Relaxed structures: P42/mnm TiO2(100) on Pm-3m BaSnO3(100)

4 cells of TiO2(100) on 3 of BaSnO3(100), with [001] along [011]; the film is strained by −1.4% and −4.7% in the plane and +3.8% along its normal. The learned potential PET-MAD placed the film on the substrate, for up to three pairs of terminations. DFT then relaxed up to 6 Å on each side of the interface, with the rest of the substrate held and the rest of the film rigid, and the same atoms of each slab alone.

The interface (15 Ba, 109 O, 15 Sn and 32 Ti atoms), relaxed in r2SCAN+rVV10:
171
Lattice="4.1233 4.1233 0 -8.2465 4.1233 0 0 0 53.76" pbc="T T F"
O -2.065 2.06 7.452
O 2.059 2.06 7.452
O -2.065 6.183 7.452
Ba -8.245 4.122 7.576
Ba -4.122 4.122 7.576
Ba 0.001 4.122 7.576
Sn -2.063 2.059 9.491
O 0 2.06 9.512
Sn 2.06 2.059 9.491
O -6.184 4.122 9.513
O -2.061 4.122 9.513
O 2.062 4.122 9.513
O -4.123 6.183 9.512
Sn -2.063 6.183 9.491
O 0 6.183 9.512
O -2.063 2.062 11.562
O 2.061 2.062 11.562
Ba -4.126 4.12 11.591
Ba -0.002 4.12 11.591
Ba 4.121 4.12 11.591
O -2.063 6.185 11.562
O -4.123 2.062 13.625
Sn -2.062 2.062 13.625
O 0 2.062 13.625
Sn 2.062 2.062 13.625
O -6.185 4.123 13.625
O -2.062 4.123 13.625
O 2.062 4.123 13.625
O -4.123 6.185 13.625
Sn -2.062 6.185 13.625
Ba 0 0 15.687
O -2.062 2.062 15.687
O 2.062 2.062 15.687
Ba -4.123 4.123 15.687
Ba 0 4.123 15.687
O -2.062 6.185 15.687
O -4.123 2.062 17.748
Sn -2.062 2.062 17.748
O 0 2.062 17.748
Sn 2.062 2.062 17.748
O -6.185 4.123 17.748
O -2.062 4.123 17.748
O 2.062 4.123 17.748
O -4.123 6.185 17.748
Sn -2.062 6.185 17.748
Ba 0 0 19.81
O -2.062 2.062 19.81
O 2.062 2.062 19.81
Ba -4.123 4.123 19.81
Ba 0 4.123 19.81
O -2.062 6.185 19.81
O -0.013 2.07 21.841
O 2.056 4.137 21.838
Sn -2.06 6.184 21.841
Sn -2.048 2.048 21.855
Sn 2.043 2.083 21.915
O -6.192 4.142 21.884
O -2.043 4.092 21.859
O -4.141 6.194 21.883
O 0.032 6.167 21.86
O -1.972 6.095 23.812
Ba 0.002 0.005 23.923
Ba -4.11 4.112 23.86
O 1.856 2.272 24.021
Ba -0.022 4.142 23.958
O -1.911 1.911 24.082
O -6.166 4.111 25.514
O -4.105 6.177 25.513
Sn -2.1 6.224 25.824
O -2.063 4.171 25.86
O -0.055 6.184 25.863
Sn -2.215 2.202 26.058
Sn -6.003 6.016 26.117
O 0.248 1.893 26.776
O 2.238 3.928 26.751
O -2.603 6.739 27.749
O -5.016 5.037 27.924
O -2.082 2.108 28.027
O -0.024 4.17 28.148
Ti -0.235 2.421 28.567
Ti 1.724 4.385 28.568
Ti -5.444 3.456 28.902
Ti -3.4 5.46 28.935
O 1.514 2.638 29.43
O -0.578 0.597 29.503
O -3.666 3.68 29.511
O -1.656 5.797 29.704
O -1.112 3.188 30.343
O -6.303 4.252 30.271
O 0.96 5.266 30.34
O -4.231 6.32 30.278
Ti -3.982 8.125 31.045
Ti -2.756 2.847 31.128
Ti -0.724 4.944 31.128
Ti -5.99 6.009 31.153
O 0.583 1.512 31.921
O 2.63 3.559 31.921
O -4.534 2.514 32.009
O -2.501 4.55 32.008
O -5.101 5.118 32.61
O -3.023 7.165 32.634
O -1.961 1.978 32.669
O 0.092 4.046 32.684
Ti -0.291 2.365 33.5
Ti -5.445 3.396 33.5
Ti 1.771 4.427 33.5
Ti -3.383 5.458 33.5
O -0.681 0.7 34.391
O 1.381 2.762 34.391
O -3.773 3.793 34.391
O -1.712 5.854 34.391
O -1.197 3.28 34.989
O -6.351 4.31 34.989
O 0.865 5.341 34.989
O -4.289 6.372 34.989
Ti -2.868 2.881 35.879
Ti -0.806 4.942 35.879
Ti -5.96 5.973 35.879
Ti -3.899 8.035 35.879
O 0.618 1.458 36.771
O -4.536 2.489 36.771
O 2.68 3.52 36.771
O -2.474 4.551 36.771
O -1.959 1.973 37.37
O 0.103 4.035 37.37
O -5.051 5.066 37.37
O -2.99 7.127 37.37
Ti -0.291 2.365 38.26
Ti -5.445 3.396 38.26
Ti 1.771 4.427 38.26
Ti -3.383 5.458 38.26
O -0.681 0.7 39.152
O 1.381 2.762 39.152
O -3.773 3.793 39.152
O -1.712 5.854 39.152
O -1.197 3.28 39.75
O -6.351 4.31 39.75
O 0.865 5.341 39.75
O -4.289 6.372 39.75
Ti -2.868 2.881 40.639
Ti -0.806 4.942 40.639
Ti -5.96 5.973 40.639
Ti -3.899 8.035 40.639
O 0.634 1.451 41.516
O -4.52 2.482 41.516
O 2.695 3.513 41.516
O -2.458 4.543 41.516
O -1.944 1.966 42.171
O 0.118 4.028 42.171
O -5.036 5.059 42.171
O -2.975 7.121 42.171
Ti -0.311 2.385 43.041
Ti -5.466 3.416 43.041
Ti 1.75 4.447 43.041
Ti -3.404 5.478 43.041
O -0.588 0.61 43.865
O 1.474 2.672 43.865
O -3.68 3.702 43.865
O -1.619 5.764 43.865
O -1.036 3.122 44.593
O -6.19 4.153 44.593
O 1.025 5.184 44.593
O -4.129 6.215 44.593
Ti -2.92 2.932 45.342
Ti -0.859 4.993 45.342
Ti -6.013 6.024 45.342
Ti -3.951 8.086 45.342
O 0.808 1.27 46.305
O -4.346 2.301 46.305
O 2.869 3.332 46.305
O -2.285 4.363 46.305

The strained slab of P42/mnm TiO2(100) alone (64 O and 32 Ti atoms), relaxed in r2SCAN+rVV10:
96
Lattice="4.1233 4.1233 0 -8.2465 4.1233 0 0 0 32" pbc="T T F"
O -1.759 1.8 6.763
O 0.302 3.862 6.763
O -4.852 4.892 6.763
O -2.79 6.954 6.763
Ti -0.332 2.434 7.726
Ti -5.487 3.465 7.725
Ti 1.729 4.496 7.726
Ti -3.425 5.527 7.726
O -0.517 0.559 8.478
O 1.544 2.62 8.477
O -3.61 3.651 8.477
O -1.548 5.713 8.478
O -1.092 3.195 9.218
O -6.247 4.225 9.218
O 0.97 5.256 9.218
O -4.184 6.287 9.218
Ti -2.875 2.913 10.028
Ti -0.814 4.975 10.029
Ti -5.967 6.005 10.028
Ti -3.907 8.068 10.03
O 0.627 1.475 10.894
O -4.527 2.506 10.894
O 2.688 3.536 10.894
O -2.465 4.567 10.894
O -1.95 1.99 11.564
O 0.111 4.052 11.564
O -5.043 5.082 11.564
O -2.981 7.144 11.564
Ti -0.283 2.379 12.429
Ti -5.437 3.41 12.429
Ti 1.779 4.441 12.429
Ti -3.375 5.471 12.429
O -0.673 0.714 13.321
O 1.389 2.775 13.321
O -3.766 3.806 13.321
O -1.704 5.868 13.321
O -1.189 3.293 13.919
O -6.343 4.324 13.919
O 0.873 5.355 13.919
O -4.281 6.386 13.919
Ti -2.86 2.894 14.808
Ti -0.799 4.956 14.808
Ti -5.953 5.987 14.808
Ti -3.891 8.048 14.808
O 0.626 1.472 15.701
O -4.528 2.503 15.701
O 2.687 3.534 15.701
O -2.467 4.564 15.701
O -1.951 1.987 16.3
O 0.11 4.048 16.3
O -5.044 5.079 16.3
O -2.982 7.141 16.3
Ti -0.283 2.379 17.189
Ti -5.437 3.41 17.189
Ti 1.779 4.441 17.189
Ti -3.375 5.471 17.189
O -0.673 0.714 18.081
O 1.389 2.775 18.081
O -3.766 3.806 18.081
O -1.704 5.868 18.081
O -1.189 3.293 18.68
O -6.343 4.324 18.68
O 0.873 5.355 18.68
O -4.281 6.386 18.68
Ti -2.86 2.894 19.569
Ti -0.799 4.956 19.569
Ti -5.953 5.987 19.569
Ti -3.891 8.048 19.569
O 0.642 1.464 20.446
O -4.513 2.495 20.446
O 2.703 3.526 20.446
O -2.451 4.557 20.446
O -1.936 1.98 21.101
O 0.125 4.042 21.101
O -5.029 5.072 21.101
O -2.967 7.134 21.101
Ti -0.304 2.399 21.97
Ti -5.458 3.43 21.97
Ti 1.758 4.46 21.97
Ti -3.396 5.491 21.97
O -0.58 0.623 22.794
O 1.481 2.685 22.794
O -3.673 3.716 22.794
O -1.611 5.777 22.794
O -1.029 3.136 23.523
O -6.183 4.166 23.523
O 1.033 5.197 23.523
O -4.121 6.228 23.523
Ti -2.913 2.945 24.272
Ti -0.851 5.007 24.272
Ti -6.005 6.038 24.272
Ti -3.944 8.099 24.272
O 0.815 1.284 25.234
O -4.339 2.314 25.234
O 2.877 3.345 25.234
O -2.277 4.376 25.234

The interface (15 Ba, 109 O, 15 Sn and 32 Ti atoms), relaxed in r2SCAN+rVV10:
171
Lattice="4.1233 4.1233 0 -8.2465 4.1233 0 0 0 53.76" pbc="T T F"
Sn -2.063 2.06 7.083
O -0.001 2.059 7.064
Sn 2.06 2.06 7.083
O -6.182 4.122 7.064
O -2.059 4.122 7.064
O 2.064 4.122 7.064
O -4.124 6.182 7.064
Sn -2.063 6.184 7.083
O -0.001 6.182 7.064
O -2.062 2.061 9.109
O 2.062 2.061 9.109
Ba -4.125 4.12 9.055
Ba -0.002 4.12 9.055
O -2.062 6.184 9.109
Ba -4.125 8.243 9.055
O -4.123 2.061 11.165
Sn -2.061 2.06 11.171
O 0.001 2.061 11.165
O -6.183 4.122 11.166
O -2.059 4.122 11.166
O 2.064 4.122 11.166
Sn -6.184 6.183 11.171
O -4.122 6.184 11.165
Sn -2.061 6.183 11.171
Ba 0 0 13.225
O -2.062 2.062 13.225
O 2.062 2.062 13.225
Ba -4.123 4.123 13.225
Ba 0 4.123 13.225
O -2.062 6.185 13.225
O -4.123 2.062 15.287
Sn -2.062 2.062 15.287
O 0 2.062 15.287
Sn 2.062 2.062 15.287
O -6.185 4.123 15.287
O -2.062 4.123 15.287
O 2.062 4.123 15.287
O -4.123 6.185 15.287
Sn -2.062 6.185 15.287
Ba 0 0 17.349
O -2.062 2.062 17.349
O 2.062 2.062 17.349
Ba -4.123 4.123 17.349
Ba 0 4.123 17.349
O -2.062 6.185 17.349
O -4.123 2.062 19.41
Sn -2.062 2.062 19.41
O 0 2.062 19.41
Sn 2.062 2.062 19.41
O -6.185 4.123 19.41
O -2.062 4.123 19.41
O 2.062 4.123 19.41
O -4.123 6.185 19.41
Sn -2.062 6.185 19.41
O -2.071 2.072 21.464
Ba -4.123 4.124 21.465
Ba -0.001 4.125 21.462
O -6.168 6.168 21.469
O -2.067 6.191 21.477
Ba -4.121 8.245 21.466
O -4.122 2.072 23.526
Sn -2.053 2.054 23.539
O 0.002 2.058 23.48
Sn 2.053 2.071 23.548
O -2.07 4.123 23.527
O 2.066 4.123 23.478
O -6.18 4.124 23.558
O -4.123 6.181 23.556
Sn -2.059 6.183 23.558
Ba -4.131 4.13 25.496
Ba -0.016 4.141 25.509
Ba -4.096 8.216 25.543
O -2.029 2.027 25.558
O 2.023 2.107 25.573
O -2.047 6.172 25.601
O -6.263 4.236 28.132
O -4.215 6.294 28.136
O -1.118 3.257 28.175
O 0.89 5.268 28.177
Ti -1.793 1.818 29.114
Ti -2.78 6.929 29.118
Ti 0.307 3.843 29.212
Ti -4.87 4.897 29.167
O 0.086 1.974 29.879
O -5.049 3.024 29.885
O 2.175 4.063 29.879
O -2.998 5.075 29.882
O -2.54 2.566 30.616
O -5.636 5.662 30.626
O -3.561 7.71 30.599
O -0.476 4.625 30.657
Ti 0.835 1.241 31.452
Ti -4.316 2.285 31.461
Ti 2.906 3.314 31.454
Ti -2.259 4.344 31.462
O -0.822 0.848 32.302
O 1.236 2.913 32.295
O -3.918 3.944 32.307
O -1.859 6.008 32.303
O -1.343 3.427 32.977
O -6.494 4.458 32.972
O 0.723 5.492 32.977
O -4.432 6.52 32.972
Ti -1.731 1.752 33.847
Ti 0.331 3.814 33.847
Ti -4.823 4.845 33.847
Ti -2.762 6.906 33.847
O -0.059 2.149 34.739
O -5.213 3.179 34.739
O 2.002 4.21 34.739
O -3.152 5.241 34.739
O -2.637 2.666 35.337
O -0.575 4.728 35.337
O -5.729 5.759 35.337
O -3.668 7.82 35.337
Ti 0.846 1.237 36.227
Ti -4.308 2.267 36.227
Ti 2.907 3.298 36.227
Ti -2.247 4.329 36.227
O -0.822 0.845 37.119
O 1.239 2.907 37.119
O -3.915 3.938 37.119
O -1.853 5.999 37.119
O -1.338 3.422 37.718
O -6.492 4.452 37.718
O 0.724 5.483 37.718
O -4.43 6.514 37.718
Ti -1.731 1.752 38.608
Ti 0.331 3.814 38.608
Ti -4.823 4.845 38.608
Ti -2.762 6.906 38.608
O -0.059 2.149 39.499
O -5.213 3.179 39.499
O 2.002 4.21 39.499
O -3.152 5.241 39.499
O -2.637 2.666 40.098
O -0.575 4.728 40.098
O -5.729 5.759 40.098
O -3.668 7.82 40.098
Ti 0.846 1.237 40.987
Ti -4.308 2.267 40.987
Ti 2.907 3.298 40.987
Ti -2.247 4.329 40.987
O -0.806 0.838 41.864
O 1.255 2.899 41.864
O -3.899 3.93 41.864
O -1.837 5.992 41.864
O -1.323 3.415 42.519
O -6.477 4.446 42.519
O 0.739 5.476 42.519
O -4.415 6.507 42.519
Ti -1.752 1.772 43.389
Ti 0.31 3.834 43.389
Ti -4.844 4.864 43.389
Ti -2.783 6.926 43.389
O 0.033 2.058 44.213
O -5.121 3.089 44.213
O 2.095 4.12 44.213
O -3.059 5.151 44.213
O -2.477 2.509 44.941
O -0.415 4.57 44.941
O -5.569 5.601 44.941
O -3.507 7.663 44.941
Ti 0.793 1.288 45.69
Ti -4.361 2.318 45.69
Ti 2.855 3.349 45.69
Ti -2.299 4.38 45.69
O -0.633 0.657 46.653
O 1.429 2.719 46.653
O -3.725 3.749 46.653
O -1.664 5.811 46.653
